Relaxed structures from a DFT study of CpH adsorbed on Sc/Si-terminated ScSi(010) (axes c < a < b)

They can include metastable forms and reference structures, such as a clean host or a free molecule. Learned potentials proposed many of the starting structures, and made any amorphous part.

A slab (C5H6Sc32Si32), relaxed in rev-vdW-DF2 with the first 32 atoms held:
75
Lattice="10.8048 0 0 -0.896 10.7675 0 0 0 25" pbc="T T F"
Sc 0.619 0.673 6
Sc 6.022 0.673 6
Sc 3.096 3.365 6
Sc 8.499 3.365 6
Sc 0.171 6.057 6
Sc 5.574 6.057 6
Sc 2.648 8.749 6
Sc 8.051 8.749 6
Si 3.321 0.673 6.562
Si 8.723 0.673 6.562
Si 0.395 3.365 6.562
Si 5.798 3.365 6.562
Si 2.873 6.057 6.562
Si 8.275 6.057 6.562
Si -0.053 8.749 6.562
Si 5.35 8.749 6.562
Si 4.559 2.019 8.182
Si 9.961 2.019 8.182
Si 1.634 4.711 8.182
Si 7.036 4.711 8.182
Si 4.111 7.403 8.182
Si 9.514 7.403 8.182
Si 1.186 10.095 8.182
Si 6.588 10.095 8.182
Sc 1.858 2.019 8.744
Sc 7.26 2.019 8.744
Sc 4.335 4.711 8.744
Sc 9.738 4.711 8.744
Sc 1.41 7.403 8.744
Sc 6.812 7.403 8.744
Sc 3.887 10.095 8.744
Sc 9.289 10.095 8.744
Sc 4.542 2.007 10.937
Sc 9.967 2.032 10.935
Sc 7.028 4.734 10.908
Sc 4.118 7.371 10.944
Sc 9.514 7.438 10.934
Sc 1.165 10.085 10.937
Sc 6.583 10.091 10.942
Sc 1.653 4.692 10.961
Si 9.755 4.749 11.428
Si 1.852 2.014 11.535
Si 7.242 2.019 11.502
Si 4.348 4.677 11.548
Si 1.412 7.384 11.499
Si 6.814 7.415 11.523
Si 3.879 10.079 11.475
Si 9.266 10.114 11.522
Si 8.499 3.467 12.944
Si 0.622 0.643 13.133
Si 5.992 0.625 13.103
Si 3.101 3.338 13.222
Si 0.168 6.02 13.162
Si 5.582 6.026 13.198
Si 2.655 8.727 13.155
Si 8.045 8.807 13.19
Sc 3.319 0.639 13.578
Sc 2.864 6.044 13.599
Sc 8.286 6.084 13.559
Sc -0.046 8.727 13.577
Sc 5.349 8.742 13.588
Sc 0.253 3.269 13.725
Sc 5.913 3.276 13.713
Sc 8.716 0.932 13.805
H 8.624 4.178 15.525
C 7.451 2.296 15.711
C 9.797 2.299 15.748
H 6.427 2.565 16.046
C 7.923 0.98 16.12
H -0.004 2.577 16.13
C 8.613 3.222 16.089
C 9.316 0.979 16.155
H 7.283 0.123 16.334
H 9.947 0.123 16.395
H 8.596 3.48 17.172

A slab (C5H6Sc32Si32), relaxed in rev-vdW-DF2 with the first 32 atoms held:
75
Lattice="10.8048 0 0 -0.896 10.7675 0 0 0 25" pbc="T T F"
Sc 0.619 0.673 6
Sc 6.022 0.673 6
Sc 3.096 3.365 6
Sc 8.499 3.365 6
Sc 0.171 6.057 6
Sc 5.574 6.057 6
Sc 2.648 8.749 6
Sc 8.051 8.749 6
Si 3.321 0.673 6.562
Si 8.723 0.673 6.562
Si 0.395 3.365 6.562
Si 5.798 3.365 6.562
Si 2.873 6.057 6.562
Si 8.275 6.057 6.562
Si -0.053 8.749 6.562
Si 5.35 8.749 6.562
Si 4.559 2.019 8.182
Si 9.961 2.019 8.182
Si 1.634 4.711 8.182
Si 7.036 4.711 8.182
Si 4.111 7.403 8.182
Si 9.514 7.403 8.182
Si 1.186 10.095 8.182
Si 6.588 10.095 8.182
Sc 1.858 2.019 8.744
Sc 7.26 2.019 8.744
Sc 4.335 4.711 8.744
Sc 9.738 4.711 8.744
Sc 1.41 7.403 8.744
Sc 6.812 7.403 8.744
Sc 3.887 10.095 8.744
Sc 9.289 10.095 8.744
Sc 4.564 2.024 10.942
Sc 9.982 2.029 10.937
Sc 1.633 4.676 10.934
Sc 7.03 4.743 10.944
Sc 4.119 7.38 10.908
Sc 1.18 10.082 10.935
Sc 6.606 10.107 10.937
Sc 9.494 7.422 10.961
Si 1.392 7.365 11.428
Si 1.882 2.001 11.522
Si 7.269 2.036 11.474
Si 4.333 4.7 11.523
Si 9.736 4.73 11.499
Si 6.799 7.438 11.549
Si 3.905 10.095 11.502
Si 9.296 10.101 11.536
Si 2.649 8.647 12.945
Si 0.617 0.704 13.134
Si 6.052 0.723 13.101
Si 3.102 3.307 13.19
Si 8.492 3.387 13.155
Si 0.175 6.095 13.161
Si 5.565 6.089 13.199
Si 8.047 8.776 13.222
Sc 8.725 0.708 13.578
Sc 0.388 3.387 13.578
Sc 5.798 3.373 13.588
Sc 2.861 6.03 13.559
Sc 8.283 6.07 13.599
Sc 0.09 8.845 13.726
Sc 5.234 8.84 13.714
Sc 3.329 0.415 13.803
H 2.536 7.941 15.533
C 3.702 9.827 15.712
C 1.357 9.818 15.75
H 4.728 9.561 16.044
C 4.124 0.377 16.117
C 2.543 8.9 16.093
H 0.355 9.54 16.135
C 2.731 0.373 16.153
H 4.762 1.236 16.327
H 2.099 1.228 16.392
H 2.561 8.644 17.177

A slab (C5H6Sc32Si32), relaxed in rev-vdW-DF2 with the first 32 atoms held:
75
Lattice="10.8048 0 0 -0.896 10.7675 0 0 0 25" pbc="T T F"
Sc 0.619 0.673 6
Sc 6.022 0.673 6
Sc 3.096 3.365 6
Sc 8.499 3.365 6
Sc 0.171 6.057 6
Sc 5.574 6.057 6
Sc 2.648 8.749 6
Sc 8.051 8.749 6
Si 3.321 0.673 6.562
Si 8.723 0.673 6.562
Si 0.395 3.365 6.562
Si 5.798 3.365 6.562
Si 2.873 6.057 6.562
Si 8.275 6.057 6.562
Si -0.053 8.749 6.562
Si 5.35 8.749 6.562
Si 4.559 2.019 8.182
Si 9.961 2.019 8.182
Si 1.634 4.711 8.182
Si 7.036 4.711 8.182
Si 4.111 7.403 8.182
Si 9.514 7.403 8.182
Si 1.186 10.095 8.182
Si 6.588 10.095 8.182
Sc 1.858 2.019 8.744
Sc 7.26 2.019 8.744
Sc 4.335 4.711 8.744
Sc 9.738 4.711 8.744
Sc 1.41 7.403 8.744
Sc 6.812 7.403 8.744
Sc 3.887 10.095 8.744
Sc 9.289 10.095 8.744
Sc 4.537 2.034 10.915
Sc 1.644 4.701 10.946
Sc 9.505 7.411 10.945
Sc 6.601 10.075 10.918
Sc 9.969 2.006 10.954
Sc 7.024 4.72 10.953
Sc 4.127 7.391 10.957
Sc 1.172 10.108 10.956
Si 7.282 2.044 11.434
Si 3.86 10.068 11.431
Si 1.853 2.01 11.54
Si 4.346 4.711 11.543
Si 9.73 4.702 11.493
Si 1.414 7.405 11.489
Si 6.803 7.398 11.541
Si 9.287 10.104 11.54
Si 6.011 0.672 12.852
Si 8.488 3.353 13.133
Si 2.655 8.753 13.12
Si 0.61 0.672 13.229
Si 3.084 3.377 13.157
Si 0.172 6.055 13.163
Si 5.576 6.054 13.233
Si 8.068 8.733 13.153
Sc 0.373 3.375 13.589
Sc 8.289 6.035 13.59
Sc 2.862 6.075 13.593
Sc -0.032 8.738 13.591
Sc 8.53 0.621 13.713
Sc 3.478 0.721 13.709
Sc 5.772 3.17 13.719
Sc 5.397 8.935 13.722
H 3.867 9.901 15.187
C 4.945 1.316 15.693
C 5.986 10.572 15.666
C 7.275 1.186 15.915
C 4.455 10.601 15.862
C 6.174 2.034 15.957
H 8.298 1.521 16.137
H 4.045 1.652 16.233
H 6.24 3.101 16.218
H 6.532 9.806 16.239
H 4.186 10.242 16.878

A slab (C5H6Sc32Si32), relaxed in rev-vdW-DF2 with the first 32 atoms held:
75
Lattice="10.8048 0 0 -0.896 10.7675 0 0 0 25" pbc="T T F"
Sc 0.619 0.673 6
Sc 6.022 0.673 6
Sc 3.096 3.365 6
Sc 8.499 3.365 6
Sc 0.171 6.057 6
Sc 5.574 6.057 6
Sc 2.648 8.749 6
Sc 8.051 8.749 6
Si 3.321 0.673 6.562
Si 8.723 0.673 6.562
Si 0.395 3.365 6.562
Si 5.798 3.365 6.562
Si 2.873 6.057 6.562
Si 8.275 6.057 6.562
Si -0.053 8.749 6.562
Si 5.35 8.749 6.562
Si 4.559 2.019 8.182
Si 9.961 2.019 8.182
Si 1.634 4.711 8.182
Si 7.036 4.711 8.182
Si 4.111 7.403 8.182
Si 9.514 7.403 8.182
Si 1.186 10.095 8.182
Si 6.588 10.095 8.182
Sc 1.858 2.019 8.744
Sc 7.26 2.019 8.744
Sc 4.335 4.711 8.744
Sc 9.738 4.711 8.744
Sc 1.41 7.403 8.744
Sc 6.812 7.403 8.744
Sc 3.887 10.095 8.744
Sc 9.289 10.095 8.744
Sc 4.577 2.002 10.948
Sc 1.606 4.737 10.949
Sc 7.031 4.679 10.947
Sc 9.522 7.395 10.906
Sc 1.217 10.103 10.947
Sc 6.585 10.098 10.909
Sc 9.955 2.045 10.956
Sc 4.085 7.407 10.956
Si 6.784 7.365 11.436
Si 9.325 10.126 11.436
Si 1.86 2.03 11.482
Si 7.277 2.003 11.547
Si 4.324 4.708 11.482
Si 9.709 4.726 11.545
Si 1.392 7.43 11.545
Si 3.905 10.079 11.547
Si 8.057 8.743 12.856
Si 0.646 0.713 13.123
Si 5.537 6.027 13.123
Si 6.044 0.653 13.17
Si 3.091 3.37 13.156
Si 8.493 3.365 13.234
Si 0.15 6.077 13.171
Si 2.649 8.754 13.234
Sc 3.323 0.694 13.586
Sc 0.403 3.374 13.592
Sc 5.777 3.361 13.586
Sc 2.864 6.048 13.592
Sc 8.777 0.499 13.713
Sc 8.207 6.203 13.696
Sc 5.527 8.71 13.713
Sc -0.204 8.805 13.696
H 9.477 7.439 15.091
C 7.321 7.771 15.693
C 8.964 9.56 15.692
C 8.822 8.042 15.829
C 6.687 9.045 15.904
C 7.641 10.084 15.904
H 8.304 0.345 16.212
H 6.894 6.878 16.165
H 5.642 9.19 16.213
H 9.818 10.061 16.164
H 9.22 7.676 16.799

A slab (C5H6Sc32Si32), relaxed in rev-vdW-DF2 with the first 32 atoms held:
75
Lattice="10.8048 0 0 -0.896 10.7675 0 0 0 25" pbc="T T F"
Sc 0.619 0.673 6
Sc 6.022 0.673 6
Sc 3.096 3.365 6
Sc 8.499 3.365 6
Sc 0.171 6.057 6
Sc 5.574 6.057 6
Sc 2.648 8.749 6
Sc 8.051 8.749 6
Si 3.321 0.673 6.562
Si 8.723 0.673 6.562
Si 0.395 3.365 6.562
Si 5.798 3.365 6.562
Si 2.873 6.057 6.562
Si 8.275 6.057 6.562
Si -0.053 8.749 6.562
Si 5.35 8.749 6.562
Si 4.559 2.019 8.182
Si 9.961 2.019 8.182
Si 1.634 4.711 8.182
Si 7.036 4.711 8.182
Si 4.111 7.403 8.182
Si 9.514 7.403 8.182
Si 1.186 10.095 8.182
Si 6.588 10.095 8.182
Sc 1.858 2.019 8.744
Sc 7.26 2.019 8.744
Sc 4.335 4.711 8.744
Sc 9.738 4.711 8.744
Sc 1.41 7.403 8.744
Sc 6.812 7.403 8.744
Sc 3.887 10.095 8.744
Sc 9.289 10.095 8.744
Sc 9.98 1.998 10.915
Sc 7.017 4.72 10.919
Sc 4.12 7.395 10.945
Sc 1.177 10.103 10.945
Sc 4.548 2.033 10.957
Sc 1.645 4.699 10.954
Sc 9.501 7.407 10.954
Sc 6.603 10.081 10.955
Si 7.237 1.989 11.431
Si 9.761 4.733 11.434
Si 1.859 2.03 11.543
Si 4.332 4.702 11.54
Si 1.403 7.394 11.493
Si 6.823 7.4 11.539
Si 3.89 10.1 11.49
Si 9.283 10.087 11.539
Si 8.502 3.349 12.852
Si 6.026 0.682 13.123
Si 0.162 6.044 13.133
Si 0.633 0.661 13.156
Si 3.096 3.368 13.233
Si 5.557 6.074 13.152
Si 2.647 8.75 13.163
Si 8.051 8.736 13.227
Sc 3.341 0.664 13.593
Sc 2.851 6.069 13.591
Sc -0.041 8.727 13.589
Sc 5.338 8.769 13.591
Sc 8.756 0.822 13.703
Sc 0.203 3.326 13.721
Sc 5.985 3.432 13.724
Sc 8.239 5.857 13.714
H 7.019 2.035 15.208
C 9.189 2.307 15.699
C 7.613 4.192 15.653
C 7.693 2.666 15.868
C 8.989 4.631 15.893
C 9.869 3.556 15.961
H 9.291 5.664 16.109
H 9.554 1.415 16.237
H 0.125 3.651 16.236
H 6.844 4.715 16.243
H 7.352 2.399 16.891
